Relaxed structures: Pnma GeSe(001) on C2/c BiVO4(010)

2 cells of GeSe(001) on 3 of BiVO4(010), with [010] along [102]; the film is strained by −0.5% and −4.5% in the plane and +3.6% along its normal. The learned potential PET-MAD placed the film on the substrate, for up to three pairs of terminations. DFT then relaxed up to 6 Å on each side of the interface, with the rest of the substrate held and the rest of the film rigid, and the same atoms of each slab alone.

The strained slab of Pnma GeSe(001) alone (40 Ge and 40 Se atoms), relaxed in r2SCAN+rVV10:
80
Lattice="5.112 5.1177 0 -10.2192 5.1177 0 0 0 38.4" pbc="T T F"
Ge -7.971 6.782 7.227
Ge -5.414 9.34 7.224
Se 0.653 3.256 8.5
Se 3.211 5.814 8.499
Se -8.548 4.801 8.65
Se -5.991 7.361 8.651
Ge -4.161 5.533 9.112
Ge -1.605 8.092 9.113
Ge -0.32 1.673 10.223
Ge 2.236 4.232 10.223
Se -5.649 4.464 10.828
Se -3.093 7.022 10.828
Se -2.083 3.435 10.867
Se 0.473 5.994 10.867
Ge -7.457 6.262 11.481
Ge -4.9 8.821 11.481
Ge -3.571 2.366 12.607
Ge -1.015 4.925 12.607
Se -8.499 4.747 13.203
Se -5.943 7.306 13.201
Se 0.733 3.182 13.342
Se 3.289 5.741 13.342
Ge -4.186 5.551 13.841
Ge -1.63 8.11 13.841
Ge -0.353 1.713 15.082
Ge 2.203 4.272 15.082
Se -5.657 4.462 15.579
Se -3.101 7.021 15.579
Se -2.119 3.468 15.714
Se 0.437 6.027 15.714
Ge -7.428 6.209 16.204
Ge -4.872 8.768 16.204
Ge -3.592 2.378 17.451
Ge -1.036 4.937 17.451
Se -8.511 4.742 17.942
Se -5.955 7.301 17.942
Se 0.733 3.182 18.077
Se 3.289 5.741 18.077
Ge -4.186 5.551 18.576
Ge -1.63 8.11 18.576
Ge -0.353 1.713 19.818
Ge 2.203 4.272 19.818
Se -5.657 4.462 20.314
Se -3.101 7.021 20.314
Se -2.119 3.468 20.45
Se 0.437 6.027 20.45
Ge -7.428 6.209 20.939
Ge -4.872 8.768 20.939
Ge -3.592 2.378 22.187
Ge -1.036 4.937 22.187
Se -8.511 4.742 22.677
Se -5.955 7.301 22.677
Se 0.733 3.182 22.813
Se 3.289 5.741 22.813
Ge -4.186 5.551 23.312
Ge -1.63 8.11 23.312
Ge -0.353 1.713 24.553
Ge 2.203 4.272 24.553
Se -5.657 4.462 25.05
Se -3.101 7.021 25.05
Se -2.119 3.468 25.186
Se 0.437 6.027 25.186
Ge -7.412 6.208 25.766
Ge -4.856 8.766 25.766
Ge -3.622 2.414 26.907
Ge -1.066 4.973 26.907
Se -8.479 4.72 27.495
Se -5.923 7.278 27.495
Se 0.719 3.193 27.575
Se 3.275 5.752 27.575
Ge -4.152 5.507 28.167
Ge -1.596 8.066 28.167
Ge -0.328 1.685 29.28
Ge 2.228 4.243 29.28
Se -2.147 3.504 29.794
Se 0.409 6.063 29.794
Se -5.732 4.527 29.873
Se -3.176 7.086 29.873
Ge -4.151 2.951 31.192
Ge -1.594 5.51 31.192

The interface (24 Bi, 40 Ge, 96 O, 40 Se and 24 V atoms), relaxed in r2SCAN+rVV10:
224
Lattice="5.112 5.1177 0 -10.2192 5.1177 0 0 0 61.44" pbc="T T F"
O -4.593 3.979 6.894
O 0.517 3.979 6.894
O -8.202 6.263 6.889
O -3.092 6.263 6.889
O 2.019 6.263 6.889
O -4.592 9.097 6.894
V -8.943 5.119 7.831
V -3.833 5.119 7.831
V 1.277 5.119 7.831
Bi -1.269 2.562 7.865
Bi -6.378 7.68 7.865
Bi -1.268 7.68 7.865
O -0.035 0.831 8.737
O -7.614 4.291 8.717
O -2.504 4.291 8.717
O 2.606 4.291 8.717
O -5.144 5.949 8.737
O -0.033 5.949 8.737
O -2.525 1.801 9.676
O -5.131 3.322 9.669
O -0.02 3.321 9.669
O -7.634 6.919 9.676
O -2.524 6.919 9.676
O -5.129 8.439 9.669
V -3.831 2.558 10.572
V 1.279 2.558 10.572
Bi -6.384 5.117 10.574
Bi -1.274 5.117 10.574
Bi 3.837 5.117 10.574
V -3.83 7.675 10.572
O 0.594 1.327 11.518
O -3.151 3.794 11.512
O 1.96 3.794 11.512
O -4.515 6.445 11.518
O 0.595 6.445 11.518
O -3.149 8.912 11.512
O -1.99 1.288 12.62
O -5.674 3.829 12.62
O -0.564 3.829 12.62
O -7.099 6.406 12.62
O -1.988 6.406 12.62
O -5.672 8.947 12.62
V -1.277 2.559 13.542
Bi -8.942 5.118 13.537
Bi -3.831 5.118 13.537
Bi 1.279 5.118 13.537
V -6.386 7.677 13.542
V -1.275 7.677 13.542
O 0 1.835 14.458
O -2.554 3.282 14.458
O 2.557 3.282 14.458
O -5.109 6.953 14.458
O 0.002 6.953 14.458
O -2.552 8.4 14.458
O -5.109 4.394 15.496
O 0.001 4.394 15.496
O -7.663 5.841 15.496
O -2.553 5.841 15.496
O 2.557 5.841 15.496
O -5.108 9.512 15.496
Bi -3.832 2.559 16.417
Bi 1.278 2.559 16.417
V -6.386 5.118 16.412
V -1.276 5.118 16.412
V 3.834 5.118 16.412
Bi -3.83 7.677 16.417
O -0.564 1.271 17.334
O -7.1 3.847 17.334
O -1.989 3.847 17.334
O 3.121 3.847 17.334
O -5.673 6.388 17.334
O -0.563 6.388 17.334
O -4.544 3.847 18.402
O 0.566 3.847 18.402
O -8.228 6.388 18.402
O -3.118 6.388 18.402
O 1.992 6.388 18.402
O -4.543 8.965 18.402
Bi -1.277 2.559 19.319
V -8.942 5.118 19.324
V -3.831 5.118 19.324
V 1.279 5.118 19.324
Bi -6.386 7.677 19.319
Bi -1.275 7.677 19.319
O 0.001 0.724 20.24
O -7.665 4.394 20.24
O -2.554 4.394 20.24
O 2.556 4.394 20.24
O -5.108 5.841 20.24
O 0.002 5.841 20.24
O -2.555 1.835 21.278
O -5.109 3.282 21.278
O 0.001 3.282 21.278
O -7.664 6.953 21.278
O -2.553 6.953 21.278
O -5.107 8.4 21.278
V -3.832 2.559 22.194
V 1.278 2.559 22.194
Bi -6.386 5.118 22.199
Bi -1.276 5.118 22.199
Bi 3.834 5.118 22.199
V -3.83 7.676 22.194
O 0.565 1.288 23.116
O -3.119 3.83 23.116
O 1.992 3.83 23.116
O -4.543 6.406 23.116
O 0.567 6.406 23.116
O -3.117 8.947 23.116
O -1.944 1.338 24.236
O -5.714 3.804 24.242
O -0.564 3.815 24.218
O -1.953 6.446 24.235
O -7.069 6.456 24.209
O -5.687 8.922 24.204
Bi -8.919 5.131 25.141
Bi 1.309 5.134 25.139
V -1.248 2.581 25.168
Bi -3.856 5.112 25.178
V -6.366 7.686 25.151
V -1.269 7.671 25.182
O -5.073 6.916 26.037
O 0.052 1.816 26.074
O -2.535 3.328 26.076
O 2.565 3.34 26.06
O 0.061 6.933 26.055
O -2.586 8.428 26.082
O -5.089 4.321 27.049
O 0.056 4.312 26.986
O -7.707 5.948 27.004
O -2.563 5.954 27.004
O -5.031 9.394 26.965
O 2.551 5.932 27.077
Bi -3.789 2.551 27.911
Bi 1.31 2.586 27.871
V -6.442 5.086 27.938
V 3.926 5.119 27.902
V -1.219 5.183 27.878
Bi -3.788 7.705 27.877
O -0.321 1.121 28.817
O -7.27 3.9 28.823
O -0.449 6.388 28.764
O 3.273 3.972 28.89
O -1.919 4.091 28.914
O -5.778 6.194 28.94
Ge -2.3 1.774 30.701
Ge 0.438 4.347 30.686
Se -1.206 5.938 31.836
Se -3.819 3.452 31.897
Se -0.278 2.365 32.023
Se 2.333 4.95 32.203
Ge -8.624 5.657 32.419
Ge -6.04 8.265 32.428
Ge -2.175 4.381 33.591
Ge 0.343 6.952 33.592
Se -7.522 7.137 34.129
Se -6.519 3.586 34.227
Se -3.924 6.157 34.228
Se -4.944 9.708 34.187
Ge -1.633 1.279 34.848
Ge 0.902 3.824 34.845
Ge -5.422 5.078 35.953
Ge -2.877 7.639 35.984
Se -0.133 2.322 36.586
Se 2.417 4.879 36.551
Se -3.684 3.325 36.707
Se -1.128 5.884 36.707
Ge -8.603 5.694 37.206
Ge -6.047 8.253 37.206
Ge -2.214 4.415 38.448
Ge 0.342 6.974 38.448
Se -7.518 7.164 38.945
Se -4.962 9.723 38.945
Se -6.536 3.611 39.08
Se -3.98 6.17 39.08
Ge -1.626 1.235 39.57
Ge 0.93 3.793 39.57
Ge -5.453 5.08 40.817
Ge -2.897 7.639 40.817
Se -0.152 2.326 41.307
Se 2.404 4.885 41.307
Se -3.684 3.325 41.443
Se -1.128 5.884 41.443
Ge -8.603 5.694 41.942
Ge -6.047 8.253 41.942
Ge -2.214 4.415 43.184
Ge 0.342 6.974 43.184
Se -7.518 7.164 43.68
Se -4.962 9.723 43.68
Se -6.536 3.611 43.816
Se -3.98 6.17 43.816
Ge -1.626 1.235 44.305
Ge 0.93 3.793 44.305
Ge -5.453 5.08 45.553
Ge -2.897 7.639 45.553
Se -0.152 2.326 46.043
Se 2.404 4.885 46.043
Se -3.684 3.325 46.179
Se -1.128 5.884 46.179
Ge -8.603 5.694 46.678
Ge -6.047 8.253 46.678
Ge -2.214 4.415 47.919
Ge 0.342 6.974 47.919
Se -7.518 7.164 48.416
Se -4.962 9.723 48.416
Se -6.536 3.611 48.552
Se -3.98 6.17 48.552
Ge -1.61 1.233 49.132
Ge 0.946 3.792 49.132
Ge -5.483 5.116 50.273
Ge -2.927 7.675 50.273
Se -0.121 2.304 50.861
Se -3.698 3.336 50.941
Se 2.435 4.863 50.861
Se -1.142 5.895 50.941
Ge -8.569 5.65 51.533
Ge -6.013 8.209 51.533
Ge -2.189 4.386 52.646
Ge 0.367 6.945 52.646
Se -6.564 3.647 53.16
Se -4.008 6.206 53.16
Se -7.593 7.229 53.239
Se -5.037 9.788 53.239
Ge -6.012 5.654 54.558
Ge -3.456 8.212 54.558
